Relaxed structures: amorphous SiO2/HfO2 with an oxide layer of 50% B and 50% Na

Each slab has the added oxide between SiO2 below and HfO2 above. Learned potentials melted, quenched and relaxed it. DFT then relaxed only its middle, for up to 12 steps.

A slab (B4Hf24Na4O104Si24), relaxed in r2SCAN:
160
Lattice="10.5 0 0 0 10.5 0 0 0 28" pbc="T T F"
O 0.8 4.905 5.041
O 2.121 7.28 5.025
O 3.674 9.359 5.33
O 4.831 1.484 5.435
O 0.813 2.128 5.387
O 10.127 7.461 5.396
O 3.021 3.514 5.502
Si 0.868 6.426 5.609
O 6.137 9.443 5.666
Si 1.425 3.586 5.79
O 0.05 10.174 5.799
Si 4.831 10.38 5.909
Si 3.241 7.932 5.997
Si 4.372 2.923 6.19
O 5.405 4.219 6.175
O 4.287 6.705 6.181
Si 9.913 8.779 6.35
O 6.742 6.724 6.418
Si 0.687 0.964 6.536
O 8.355 8.876 6.58
Si 6.857 8.357 6.662
Si 5.452 5.758 6.788
O 1.055 6.288 7.228
O 2.126 0.716 7.279
O 1.073 3.748 7.365
O 2.691 8.242 7.514
O 4.603 10.493 7.501
O 4.023 2.496 7.733
O 10.264 1.556 7.76
O 0.096 8.623 7.812
Si 3.498 0.993 8.131
Si 1.317 7.613 8.117
O 6.269 8.581 8.148
O 5.309 5.519 8.395
Si 0.381 2.865 8.519
O 9.439 3.466 9.102
O 3.323 0.78 9.7
O 7.46 1.498 9.694
O 1.389 7.431 9.698
Si 6.589 8.664 9.715
O 1.272 2.711 9.865
Si 5.249 6.17 9.872
O 3.935 7.059 9.952
Si 8.538 2.629 10.175
O 5.641 9.918 10.223
O 6.485 7.162 10.256
O 7.935 9.443 10.344
Si 6.977 0.28 10.658
Si 2.623 7.505 10.816
O 7.683 3.705 10.998
O 5.302 4.973 10.953
O 9.626 1.768 11.058
Si 3.049 0.172 11.19
O 2.869 9.079 11.2
Si 0.713 2.081 11.294
Na 0.295 5.617 11.475
O 1.574 0.768 11.613
Si 6.412 4.192 11.871
O 2.265 6.485 11.93
O 8.997 6.703 12.093
O 6.79 0.764 12.177
O 4.13 0.744 12.255
Na 9.424 8.849 12.284
O 5.465 3 12.431
O 0.794 3.178 12.482
Na 3.553 4.878 12.653
Si 5.465 1.429 12.9
O 6.952 5.142 13.024
Si 8.429 5.858 13.287
O 9.452 4.596 13.586
Si 10.347 3.305 13.874
O 9.625 1.972 14.351
O 5.631 1.375 14.47
O 2.367 5.217 14.466
O 8.175 6.715 14.635
O 2.498 7.64 14.589
O 9.864 8.853 14.624
B 1.839 6.477 14.794
O 7.197 9.087 15.132
O 0.876 3.473 15.153
Si 8.558 8.173 15.272
B 1.959 4.296 15.443
O 0.668 6.474 15.508
O 1.312 0.389 15.638
Hf 1.286 8.934 15.605
B 5.076 1.649 15.74
O 3.804 1.307 15.953
B 6.279 8.971 16.163
Hf 10.325 1.524 16.28
O 2.579 4.25 16.596
O 5.752 7.787 16.6
O 5.872 2.228 16.692
Na 3.872 6.373 16.942
O 8.629 7.763 16.861
O 5.986 10.062 16.946
O 9.074 0.066 17.03
O 8.842 2.568 17.189
O 5.65 5.005 17.164
O 2.659 9.286 17.16
O 8.772 5.243 17.257
O 0.393 8.443 17.254
Hf 7.064 6.345 17.543
Hf 10.47 6.381 17.49
Hf 2.8 0.862 17.593
Hf 7.367 1.112 17.599
O 1.17 2.128 17.731
O 1.882 6.303 18.043
O 3.653 2.541 18.476
Hf 5.361 3.673 18.613
Hf 2.157 4.031 18.584
Hf 8.738 3.833 18.727
Hf 9.213 9.08 18.683
Hf 5.36 8.921 18.761
O 0.16 4.625 18.949
O 7.065 7.774 18.918
Hf 1.924 8.263 18.852
O 7.085 2.529 18.993
O 3.878 7.725 18.974
O 3.87 10.439 19.134
O 3.828 4.939 19.219
O 7.178 5.066 19.205
O 10.328 7.41 19.225
O 0.348 10.11 19.214
O 7.392 10.327 19.152
O 1.995 3.85 20.816
O 8.994 3.846 20.82
O 5.492 3.852 20.818
O 1.994 9.098 20.832
O 5.493 9.099 20.832
O 8.993 9.095 20.83
O 1.995 1.124 21.019
O 5.497 1.124 21.021
O 8.995 1.119 21.024
O 1.994 6.376 21.017
O 5.499 6.376 21.021
O 8.996 6.374 21.017
Hf 0.246 0.01 21.315
Hf 3.745 0.011 21.315
Hf 7.244 0.009 21.317
Hf 0.245 5.261 21.302
Hf 3.745 5.264 21.302
Hf 7.247 5.262 21.305
Hf 1.996 2.6 22.401
Hf 5.495 2.6 22.402
Hf 8.996 2.595 22.404
Hf 1.995 7.843 22.411
Hf 5.497 7.845 22.413
Hf 8.997 7.842 22.411
O 0.246 1.452 22.834
O 3.746 1.453 22.832
O 7.245 1.451 22.837
O 0.248 3.89 22.772
O 3.741 3.892 22.773
O 7.241 3.889 22.774
O 0.245 6.696 22.832
O 3.745 6.697 22.831
O 7.251 6.696 22.835
O 0.245 9.137 22.787
O 3.744 9.137 22.787
O 7.24 9.136 22.788

A slab (B4Hf24Na4O104Si24), relaxed in r2SCAN:
160
Lattice="10.5 0 0 0 10.5 0 0 0 28" pbc="T T F"
O 8.537 1.519 5.069
O 7.627 9.33 5.106
O 7.318 6.586 5.171
O 8.149 4.062 5.344
O 9.685 7.836 5.302
O 0.241 3.421 5.412
O 1.026 5.926 5.576
Si 9.214 2.897 5.729
O 5.529 4.662 5.716
Si 8.112 7.9 5.736
Si 7.677 0.293 5.8
Si 7.079 5.138 5.906
O 2.837 4.144 5.964
O 6.146 0.677 6.234
Si 1.261 4.443 6.213
Si 0.442 7.311 6.154
O 1.574 8.473 6.42
Si 4.309 4.074 6.642
O 4.557 2.524 6.954
O 8.451 0.153 7.218
O 9.367 2.627 7.327
O 7.882 7.853 7.357
O 7.405 5.312 7.498
Si 5.653 1.527 7.553
O 10.353 6.924 7.605
O 3.285 7.091 7.718
O 0.984 4.418 7.833
Si 2.449 8.462 7.804
Si 8.473 1.536 8.086
O 4.376 4.827 8.077
O 7.002 2.208 8.156
O 3.362 9.729 8.152
Si 7.291 6.694 8.346
O 5.745 7.101 8.494
Si 4.351 6.326 8.652
O 5.168 0.764 8.844
Si 10.412 7.857 8.972
O 1.424 8.37 9.062
O 9.383 8.98 9.328
Si 0.959 4.072 9.386
Si 4.098 10.275 9.476
O 9.028 1.089 9.552
O 8.156 6.401 9.622
O 1.756 2.752 9.761
O 9.915 4.24 10
O 1.745 5.274 10.145
O 4.084 6.404 10.271
O 10.44 6.768 10.329
O 4.806 9.065 10.258
O 3.062 0.595 10.361
O 7.21 9.897 10.405
Si 8.819 10.147 10.384
Si 9.189 5.592 10.514
B 1.295 6.392 10.719
Si 2.722 2.074 10.928
Si 6.112 9.092 11.258
O 4.012 2.844 11.456
O 1.937 7.117 11.597
O 6.749 7.645 11.652
Si 3.529 6.594 11.819
O 9.451 10.108 11.81
O 8.599 5.595 11.966
O 1.645 1.803 12.124
Na 9.805 1.729 12.311
O 6.078 5.229 12.496
Si 7.197 6.356 12.583
O 5.546 9.891 12.558
O 3.436 5.256 12.663
O 4.058 7.839 12.719
Hf 4.895 3.742 13.131
O 2.889 10.243 13.255
Si 4.235 9.329 13.376
O 6.531 2.563 13.478
Si 2.139 1.159 13.554
O 7.736 6.88 13.989
Na 8.922 9.033 14.001
O 3.226 2.235 14.113
O 0.693 1.082 14.298
B 7.612 2.78 14.286
O 8.685 1.805 14.43
Na 2.174 5.203 14.485
O 7.793 3.991 14.845
O 4.622 9.321 14.918
O 4.569 4.363 15.099
O 10.395 4.763 15.064
Si 9.975 1.36 15.369
Hf 8.642 5.664 15.428
O 9.864 7.503 15.63
B 5.123 8.53 15.927
Hf 3.703 2.453 16.132
B 0.639 7.496 16.063
O 4.41 7.354 16.163
O 9.682 0.096 16.312
O 5.669 2.154 16.319
O 1.438 6.401 16.385
O 2.534 0.872 16.494
O 10.445 2.462 16.489
O 1.218 8.68 16.52
O 6.232 8.911 16.593
O 2.522 3.958 16.688
O 6.853 5.907 16.658
Hf 4.903 5.503 16.766
Hf 0.575 4.429 16.923
O 9.256 5.327 17.421
Hf 2.573 7.594 17.849
O 8.065 2.588 17.911
Hf 10.102 9.097 17.902
O 3.549 9.27 18.131
O 3.94 2.16 18.232
Hf 6.141 2.233 18.176
O 3.606 5.972 18.178
O 8.566 7.807 18.21
Hf 2.782 0.521 18.356
Hf 9.726 1.8 18.353
Hf 6.967 9.15 18.435
Hf 7.627 5.911 18.508
O 8.686 10.4 18.611
O 5.949 4.249 18.656
O 0.753 0.272 18.809
O 0.393 3.501 18.829
O 5.927 0.336 18.932
O 0.799 7.653 18.863
O 6.162 7.312 18.952
Na 3.049 4.052 19.101
O 2.025 2.068 20.59
O 7.272 2.073 20.569
O 2.023 5.573 20.593
O 7.27 5.577 20.572
O 2.024 9.075 20.591
O 7.27 9.084 20.568
O 4.743 2.075 20.773
O 9.997 2.07 20.777
O 4.741 5.577 20.769
O 9.998 5.574 20.78
O 4.741 9.076 20.771
O 9.997 9.073 20.775
Hf 0.615 0.322 21.072
Hf 5.86 0.326 21.052
Hf 0.612 3.821 21.075
Hf 5.859 3.826 21.053
Hf 0.613 7.324 21.074
Hf 5.858 7.328 21.051
Hf 3.279 2.072 22.172
Hf 8.52 2.071 22.158
Hf 3.28 5.574 22.172
Hf 8.521 5.574 22.159
Hf 3.279 9.074 22.173
Hf 8.521 9.075 22.157
O 1.984 0.326 22.549
O 7.228 0.331 22.529
O 1.982 3.823 22.549
O 7.227 3.828 22.526
O 1.984 7.325 22.549
O 7.228 7.333 22.522
O 4.428 0.323 22.589
O 9.67 0.321 22.591
O 4.427 3.826 22.587
O 9.666 3.821 22.59
O 4.428 7.324 22.588
O 9.668 7.325 22.592

A slab (B4Hf24Na4O104Si24), relaxed in r2SCAN:
160
Lattice="10.5 0 0 0 10.5 0 0 0 28" pbc="T T F"
O 0.289 7.352 5.049
O 8.168 8.371 5.047
O 7.539 0.433 5.207
O 5.524 9.154 5.178
O 8.546 5.795 5.256
O 2.95 8.216 5.253
O 7.878 3.098 5.582
Si 9.219 7.242 5.581
Si 7.068 9.426 5.649
O 3.415 0.221 5.909
Si 4.06 9.236 5.908
O 9.895 1.526 5.976
O 10.325 4.081 5.954
Si 1.636 7.568 5.975
Si 8.265 1.59 6.084
O 1.94 2.366 6.102
Si 8.732 4.411 6.075
Si 0.412 2.685 6.519
O 2.099 6.208 6.748
Si 2.875 1.327 6.953
O 9.375 7.399 7.199
O 1.203 8.597 7.165
O 7.112 9.356 7.281
O 4.313 8.902 7.459
O 4.19 2.051 7.599
O 8.316 4.594 7.619
O 7.849 1.303 7.663
O 9.588 9.929 7.912
Si 10.303 8.498 7.962
O 1.874 0.763 8.143
O 0.317 2.795 8.147
O 5.764 4.244 8.148
O 3.12 4.274 8.173
Si 2.657 5.803 8.222
Si 8.041 10.284 8.248
Na 6.698 7.468 8.413
Si 4.426 3.384 8.501
O 3.954 6.67 8.678
Si 7.245 4.417 8.815
Si 3.976 8.301 8.955
Si 0.918 1.668 9.15
O 1.468 5.943 9.277
O 10.388 8.038 9.487
O 7.448 5.835 9.631
O 7.79 9.804 9.749
O 5.362 8.674 9.755
O 2.745 8.759 9.831
O 7.499 3.252 9.889
O 10.146 1.091 10.002
O 4.493 3.072 10.068
O 1.907 2.178 10.31
Si 0.608 6.822 10.313
O 5.03 0.639 10.738
O 9.925 5.827 10.805
Si 8.344 6.045 11.027
Si 5.265 9.588 11.137
Si 8.038 9.24 11.298
Si 4.735 2.118 11.353
O 8.177 7.623 11.365
Si 7.473 3.276 11.541
O 1.47 7.462 11.491
Si 9.753 1.139 11.604
O 1.91 10.314 11.591
Si 2.466 8.781 11.66
Si 1.996 1.408 11.762
O 4.089 8.905 11.946
O 9.229 10.122 11.931
O 8.581 2.189 11.952
O 7.776 4.832 11.952
O 6.624 9.529 11.998
O 6.032 2.768 12.083
O 3.42 1.969 12.312
O 0.535 1.676 12.462
O 2.306 8.542 13.451
O 4.303 7.161 14.089
B 3.666 8.245 14.149
B 2.192 9.525 14.541
Na 5.798 5.597 14.571
Na 2.255 5.911 14.584
O 10.473 5.484 14.785
O 3.604 9.457 14.903
O 1.125 10.144 14.912
O 3.855 4.17 14.982
O 8.017 5.077 15.012
Na 0.006 1.721 15.058
O 1.527 3.422 15.15
B 9.256 5.518 15.312
B 2.861 3.333 15.411
O 3.235 2.57 16.514
O 2.134 8.07 16.587
O 9.413 3.211 16.669
O 6.098 8.407 16.735
O 6.045 0.379 16.815
O 9.478 0.452 16.771
O 6.064 3.149 16.773
Hf 0.611 4.448 16.81
O 5.939 5.646 16.832
O 9.375 5.765 16.773
O 9.441 8.447 16.789
O 2.49 5.346 16.917
O 2.55 0.115 17.061
Hf 7.672 4.351 17.11
Hf 0.732 9.544 17.127
Hf 4.371 9.641 17.084
Hf 4.364 4.302 17.167
Hf 7.758 9.598 17.234
O 0.935 2.876 18.11
Hf 2.413 6.933 18.248
Hf 2.594 1.676 18.32
Hf 6.041 1.782 18.326
Hf 9.558 1.81 18.267
Hf 5.962 7.029 18.307
Hf 9.485 7.088 18.371
O 4.165 8.147 18.39
O 7.799 2.894 18.582
O 4.289 2.925 18.685
O 0.629 5.625 18.661
O 7.733 5.639 18.743
O 0.719 8.187 18.663
O 7.724 8.185 18.668
O 0.704 0.415 18.767
O 4.37 0.363 18.765
O 7.778 0.388 18.782
O 4.256 5.67 18.776
O 2.503 1.542 20.442
O 5.999 1.539 20.441
O 9.502 1.537 20.44
O 2.495 6.79 20.436
O 6.002 6.788 20.438
O 9.504 6.787 20.438
O 2.5 4.264 20.632
O 6.002 4.262 20.632
O 9.502 4.259 20.628
O 2.502 9.516 20.633
O 6.001 9.512 20.63
O 9.502 9.512 20.629
Hf 0.752 0.132 20.924
Hf 4.252 0.133 20.924
Hf 7.752 0.13 20.923
Hf 0.75 5.382 20.92
Hf 4.251 5.38 20.92
Hf 7.753 5.379 20.921
Hf 2.501 2.796 22.025
Hf 6.001 2.794 22.023
Hf 9.502 2.795 22.023
Hf 2.5 8.044 22.021
Hf 6.001 8.045 22.02
Hf 9.502 8.044 22.021
O 0.752 1.504 22.396
O 4.252 1.505 22.397
O 7.751 1.503 22.392
O 0.749 3.946 22.45
O 4.251 3.946 22.45
O 0.751 6.753 22.394
O 4.247 6.755 22.388
O 7.753 6.753 22.39
O 4.252 9.195 22.45
O 7.75 9.194 22.449
O 7.753 3.945 22.451
O 0.75 9.195 22.45

A slab (B4Hf24Na4O104Si24), relaxed in r2SCAN:
160
Lattice="10.5 0 0 0 10.5 0 0 0 28" pbc="T T F"
O 8.62 4.161 5.012
O 5.714 4.137 5.204
O 0.747 5.16 5.17
O 2.702 7.331 5.297
O 5.277 7.773 5.484
O 3.892 2.138 5.632
O 7.341 6.293 5.621
Si 7.195 4.681 5.682
Si 10.064 4.243 5.831
O 3.81 9.864 5.809
O 3.202 4.806 5.92
Si 2.022 5.938 5.886
Si 4.367 3.67 6.054
Si 3.845 8.242 6.051
O 0.061 2.708 6.18
Si 6.628 7.547 6.337
O 7.486 8.92 6.27
O 9.301 0.423 6.45
Si 3.911 0.792 6.59
Si 8.727 9.537 7.101
O 7.202 4.192 7.22
O 9.757 8.275 7.183
Si 9.943 1.676 7.305
O 9.688 4.899 7.283
O 1.394 6.51 7.269
O 2.667 0.768 7.6
O 5.21 1.019 7.586
O 4.679 3.568 7.644
O 3.847 7.892 7.655
O 6.277 7.185 7.904
Si 0.535 7.675 7.99
Si 8.517 4.153 8.14
O 1.433 8.998 8.233
O 8.979 2.593 8.256
O 0.371 0.977 8.436
Si 1.675 0.043 8.637
Si 5.148 2.332 8.572
O 8.257 10.079 8.551
Si 4.896 7.31 8.762
O 6.641 2.321 9.046
O 4.352 5.935 9.435
O 0.019 7.013 9.398
O 4.18 2.341 9.829
O 8.119 4.256 9.772
O 5.027 8.372 9.967
O 2.342 0.302 10.073
Si 8.513 0.001 10.153
Si 7.438 2.817 10.334
O 8.462 1.585 10.617
O 1.954 5.694 10.598
O 9.965 9.96 10.711
Si 0.812 6.819 10.802
Si 3.561 5.703 10.85
O 1.41 8.295 11.143
O 7.406 9.769 11.06
Si 4.589 2.841 11.315
O 6.228 2.918 11.465
O 4.035 4.33 11.521
Si 2.88 0.425 11.597
Si 4.634 8.343 11.552
O 3.84 6.955 11.827
Si 0.53 9.482 11.828
O 3.815 9.675 11.884
O 3.671 1.755 12.137
O 10.425 6.377 12.11
O 1.459 0.206 12.391
O 5.882 8.32 12.517
Si 7.303 9.06 12.529
O 8.264 7.742 12.565
Si 9.667 7.354 13.235
O 10.466 8.813 13.2
Na 0.323 4.359 13.341
O 7.595 10.015 13.776
O 2.491 4.542 13.856
O 8.069 2.569 14.107
B 2.732 5.535 14.573
O 4.801 9.599 14.622
Na 0.834 10.48 14.64
O 9.539 6.735 14.678
B 4.364 0.398 14.875
O 5.349 1.36 14.915
B 9.184 2.775 14.914
O 3.056 0.69 15.14
Hf 7.324 1.066 15.174
O 9.673 3.997 15.217
O 9.777 1.521 15.276
Na 3.732 3.004 15.32
O 2.921 6.499 15.369
Na 7.874 8.269 15.421
O 5.629 7.656 15.737
B 4.821 8.747 15.701
Hf 9.727 5.674 16.589
O 7.958 10.164 16.68
O 7.909 2.235 16.793
O 4.632 4.529 16.756
O 4.044 9.245 16.772
O 1.006 4.624 16.886
O 7.745 5.161 16.881
O 0.693 7.104 16.857
O 0.686 9.936 16.888
Hf 5.922 6.066 17.126
Hf 2.54 0.509 17.204
Hf 9.606 1.016 17.338
Hf 2.387 6.13 17.432
O 1.006 1.841 17.526
O 3.563 2.106 17.565
O 4.204 6.708 17.941
O 9.06 7.703 17.886
O 6.319 7.679 18.338
Hf 0.414 8.541 18.314
Hf 7.726 3.548 18.408
Hf 4.531 3.5 18.52
Hf 7.649 9.122 18.497
Hf 0.702 3.546 18.559
O 6.14 2.448 18.725
O 9.652 4.92 18.71
Hf 4.338 8.568 18.672
O 9.436 2.407 18.793
O 2.2 7.657 18.755
O 2.522 4.656 18.957
O 6.107 4.985 18.956
O 5.91 10.04 19.026
O 9.51 10.129 18.954
O 2.743 10.159 18.963
O 0.778 3.727 20.628
O 4.277 3.732 20.625
O 7.785 3.726 20.628
O 0.781 8.976 20.636
O 4.28 8.98 20.633
O 7.789 8.975 20.637
O 0.777 1.004 20.831
O 4.279 1.006 20.825
O 7.781 1.002 20.83
O 0.779 6.254 20.829
O 4.281 6.258 20.821
O 7.782 6.255 20.825
Hf 2.53 5.144 21.109
Hf 6.03 5.145 21.109
Hf 9.531 5.141 21.113
Hf 2.527 10.392 21.118
Hf 6.029 10.393 21.117
Hf 9.531 10.39 21.122
Hf 0.778 2.481 22.216
Hf 4.278 2.482 22.21
Hf 7.779 2.479 22.214
Hf 0.781 7.727 22.22
Hf 4.282 7.728 22.215
Hf 7.784 7.726 22.219
O 2.529 1.336 22.64
O 6.027 1.335 22.638
O 9.527 1.333 22.644
O 2.527 3.776 22.584
O 6.027 3.775 22.58
O 9.528 3.775 22.589
O 2.534 6.581 22.637
O 6.031 6.582 22.636
O 9.53 6.58 22.641
O 2.529 9.024 22.592
O 6.032 9.024 22.589
O 9.534 9.022 22.598

A slab (B4Hf24Na4O104Si24), relaxed in r2SCAN:
160
Lattice="10.5 0 0 0 10.5 0 0 0 28" pbc="T T F"
O 6.755 5.609 5.201
O 3.919 6.022 5.192
O 9.316 6.219 5.209
O 10.026 8.776 5.208
O 8.464 3.611 5.376
O 1.366 6.71 5.374
O 8.96 0.891 5.59
Si 8.218 5.173 5.775
Si 10.4 7.28 5.776
O 2.693 2.35 5.888
O 5.055 3.831 5.942
Si 5.292 5.45 5.875
O 0.951 0.298 6.056
Si 9.948 10.167 6.058
Si 2.692 6.386 6.226
Si 8.991 2.382 6.295
O 4.995 1.237 6.583
Si 4.161 2.634 6.56
O 0.071 2.704 6.567
Si 1.38 1.749 6.654
O 3.12 7.67 7.12
O 5.401 6.365 7.242
O 5.299 9.043 7.194
O 2.547 5.173 7.319
O 8.339 5.241 7.394
O 10.437 7.407 7.406
O 8.08 2.36 7.649
O 9.418 9.768 7.556
Si 5.199 0.071 7.709
Si 4.609 7.704 7.777
O 3.86 3.095 8.082
O 1.715 1.569 8.217
O 6.625 0.3 8.416
Si 9.597 8.398 8.406
Si 3.162 4.442 8.647
O 3.906 0.121 8.687
O 8.208 7.57 8.675
Si 8.342 5.941 8.835
Si 7.353 1.664 8.852
O 6.135 2.641 9.245
O 4.427 5.15 9.345
Si 2.798 1.053 9.425
O 4.627 7.971 9.359
O 1.986 4.283 9.749
O 6.985 5.551 9.71
O 10.209 8.784 9.821
O 9.497 5.507 9.865
O 8.359 1.457 10.108
O 3.768 2.006 10.43
O 2.649 6.676 10.412
Si 5.595 5.276 10.463
O 1.967 0.211 10.557
Si 5.338 2.405 10.633
Si 3.949 7.539 10.752
Si 2.054 5.306 11.033
O 6.129 1.082 11.308
O 5.568 3.876 11.318
O 5.094 6.547 11.425
Si 9.684 8.798 11.357
Si 7.778 0.857 11.505
Si 9.642 5.814 11.482
O 3.368 8.768 11.645
O 8.505 9.904 11.641
O 0.724 5.873 11.674
O 9.099 7.346 11.778
Si 2.064 9.761 11.903
O 0.589 9.064 12.136
O 2.907 4.622 12.193
O 9.163 4.741 12.546
O 8.134 1.752 12.826
Na 4.592 0.65 13.094
O 2.332 10.463 13.325
B 7.257 2.618 13.513
O 5.921 2.416 13.558
Si 2.726 4.134 13.764
O 2.549 2.531 13.853
O 5.267 9.236 13.982
Na 4.764 6.892 14.117
O 1.3 4.752 14.284
O 7.75 3.546 14.388
O 4.144 4.596 14.433
B 6.505 8.979 14.37
Hf 9.831 4.354 14.467
O 7.511 9.929 14.483
Na 0.003 7.925 14.639
Hf 1.288 1.174 14.72
O 6.892 7.653 14.711
O 10.101 2.296 14.815
O 10.356 10.249 14.979
O 9.137 6.023 15.176
Hf 8.662 0.739 15.312
Hf 5.689 3.5 15.296
Na 3.529 9.539 15.385
O 1.857 7.714 16.044
O 6.772 1.818 16.175
Hf 7.609 6.705 16.218
O 4.334 7.661 16.329
O 2.11 1.104 16.484
O 6.236 5.104 16.49
O 4.326 2.873 16.553
O 10.385 4.224 16.77
B 3.037 7.255 16.809
O 3.013 5.747 17.142
O 9.396 7.912 17.126
O 8.574 0.276 17.244
O 6.944 8.085 17.523
O 4.278 10.406 17.696
Hf 3.437 1.672 17.842
B 9.847 3.383 17.761
Hf 0.908 8.265 17.791
O 8.587 2.982 17.853
Hf 7.138 1.636 18.093
Hf 1.417 4.807 18.072
Hf 4.661 4.776 18.09
O 2.9 7.966 18.125
Hf 4.946 8.514 18.083
Hf 8.469 9.149 18.43
O 2.939 3.575 18.535
O 5.702 3.035 18.68
O 0.337 3.129 18.693
O 0.616 6.516 18.694
O 5.319 6.53 18.744
O 0.113 9.836 18.66
O 6.599 10.191 18.792
O 4.222 1.388 20.326
O 9.472 1.393 20.324
O 4.226 4.889 20.326
O 9.475 4.895 20.325
O 4.227 8.394 20.329
O 9.479 8.387 20.327
O 1.497 1.388 20.52
O 6.746 1.39 20.523
O 1.5 4.889 20.522
O 6.75 4.89 20.52
O 1.505 8.388 20.52
O 6.752 8.387 20.522
Hf 0.383 3.139 20.807
Hf 5.632 3.14 20.81
Hf 0.385 6.64 20.811
Hf 5.636 6.639 20.811
Hf 0.385 10.137 20.807
Hf 5.633 10.138 20.811
Hf 2.968 1.387 21.909
Hf 8.217 1.389 21.908
Hf 2.968 4.886 21.91
Hf 8.22 4.889 21.91
Hf 2.971 8.388 21.912
Hf 8.222 8.388 21.91
O 1.819 3.136 22.336
O 4.259 3.138 22.279
O 7.069 3.141 22.337
O 9.51 3.141 22.276
O 1.821 6.639 22.34
O 4.263 6.636 22.28
O 7.072 6.638 22.339
O 9.513 6.639 22.282
O 1.82 10.137 22.336
O 4.263 10.14 22.284
O 7.071 10.137 22.337
O 9.512 10.141 22.275

A slab (B4Hf24Na4O104Si24), relaxed in r2SCAN:
160
Lattice="10.5 0 0 0 10.5 0 0 0 28" pbc="T T F"
O 10.09 9.16 5.138
O 9.346 1.275 5.223
O 10.116 6.56 5.208
O 9.196 4.045 5.354
O 2.081 8.043 5.448
Si 0.441 7.893 5.72
O 7.469 5.895 5.888
Si 9.2 10.285 5.914
Si 9.087 5.543 5.999
O 4.703 9.292 6.038
O 7.614 9.796 6.011
Si 9.341 2.633 6.143
O 5.853 1.203 6.205
O 4.55 5.86 6.195
Si 3.198 8.731 6.52
Si 6.062 10.117 6.55
O 5.995 3.833 6.666
Si 6.083 5.442 6.662
O 0.166 2.857 7.045
Si 6.465 2.39 7.148
O 8.076 2.392 7.123
O 2.293 9.936 7.114
O 10.027 10.475 7.32
Si 3.392 6.002 7.396
O 0.282 7.858 7.361
O 1.754 5.787 7.463
O 9.614 5.577 7.576
O 3.493 7.612 7.673
Si 1.002 10.329 8.014
O 6.267 6.156 8.105
Si 0.398 6.431 8.172
O 6.15 9.936 8.166
O 3.85 4.76 8.366
O 1.461 1.271 8.595
Si 0.568 2.601 8.587
O 6.029 2.026 8.665
O 1.559 3.721 9.187
Si 5.776 0.543 9.327
Na 8.568 9.764 9.261
O 8.022 7.762 9.362
O 0.792 9.446 9.355
Si 6.755 6.867 9.475
O 9.861 2.521 9.645
Si 3.018 4.229 9.612
O 0.36 6.511 9.794
O 4.272 0.421 9.925
O 5.376 7.588 10.139
O 6.763 0.125 10.518
O 3.872 3.16 10.459
O 2.873 5.579 10.472
O 7.05 5.673 10.618
Si 0.781 9.814 10.935
Si 9.569 1.97 11.149
O 10.14 0.425 11.193
O 7.992 1.896 11.256
Si 0.158 6.861 11.382
Si 3.778 0.135 11.45
O 2.205 10.308 11.453
B 7.201 0.832 11.687
Si 5.165 7.865 11.716
O 0.326 8.448 11.657
Si 4.233 3.076 12.038
Si 7.58 6.24 12.026
O 9.217 6.463 12.02
O 4.582 9.354 12.035
Si 2.919 5.739 12.058
O 3.942 1.484 12.402
O 10.208 2.833 12.361
O 5.781 3.323 12.361
O 1.343 6.177 12.364
O 4.056 6.84 12.402
O 6.675 7.606 12.371
O 3.299 4.275 12.724
O 6.906 0.476 12.896
O 7.24 5.289 13.274
O 8.211 2.955 13.644
B 9.575 3.089 13.602
Si 6.817 3.741 13.575
Na 7.526 9.133 13.867
Na 5.176 0.739 14.417
Na 0.728 5.801 14.642
O 10.286 3.413 14.684
O 5.996 3.517 14.917
O 5.669 8.962 15.025
O 3.199 8.783 15.054
B 4.461 8.451 15.39
O 9.324 5.628 15.711
B 8.226 6.314 15.985
O 8.188 7.717 16.239
O 7.153 5.65 16.575
O 4.55 7.723 16.631
Hf 9.93 3.701 16.716
O 0.831 7.786 16.741
O 1.153 2.519 16.777
O 4.333 2.503 16.774
O 8.009 2.907 16.811
O 1.174 5.036 16.803
O 0.873 10.264 16.822
O 7.979 10.268 16.823
Hf 6.074 3.75 16.914
O 4.354 5.029 16.907
Hf 2.551 9.014 17.027
O 4.477 10.249 16.952
Hf 6.227 9.124 17.113
Hf 9.721 9.038 17.21
Hf 2.745 3.706 17.316
Hf 0.981 1.175 18.335
Hf 7.988 1.321 18.285
Hf 0.904 6.387 18.274
Hf 4.472 6.414 18.31
Hf 4.457 1.167 18.365
O 6.197 2.31 18.442
O 9.776 2.305 18.411
Hf 7.891 6.341 18.442
O 2.705 7.525 18.417
O 6.289 7.628 18.478
O 9.616 5.04 18.578
O 9.572 7.592 18.581
O 2.718 2.313 18.77
O 6.217 5.03 18.809
O 2.654 10.266 18.752
O 6.24 10.327 18.797
O 9.698 10.296 18.804
O 2.686 5.065 18.858
O 0.936 0.939 20.459
O 4.447 0.934 20.463
O 7.947 0.938 20.461
O 0.93 6.186 20.456
O 4.446 6.183 20.458
O 7.935 6.189 20.459
O 0.936 3.663 20.649
O 4.439 3.657 20.647
O 0.941 8.913 20.645
O 7.936 3.662 20.651
O 4.444 8.91 20.651
O 7.942 8.911 20.656
Hf 2.688 4.776 20.937
Hf 6.188 4.78 20.942
Hf 9.685 4.781 20.94
Hf 2.692 10.029 20.942
Hf 6.195 10.029 20.945
Hf 9.692 10.033 20.943
Hf 0.937 2.196 22.041
Hf 4.44 2.196 22.042
Hf 7.939 2.195 22.042
Hf 0.938 7.446 22.036
Hf 4.441 7.443 22.039
Hf 7.941 7.443 22.043
O 2.689 0.904 22.41
O 6.196 0.905 22.414
O 9.692 0.905 22.416
O 2.688 6.154 22.401
O 6.19 6.154 22.415
O 9.686 6.155 22.411
O 2.688 3.345 22.467
O 6.185 3.346 22.471
O 9.687 3.347 22.469
O 2.689 8.593 22.467
O 6.189 8.595 22.473
O 9.695 8.596 22.469
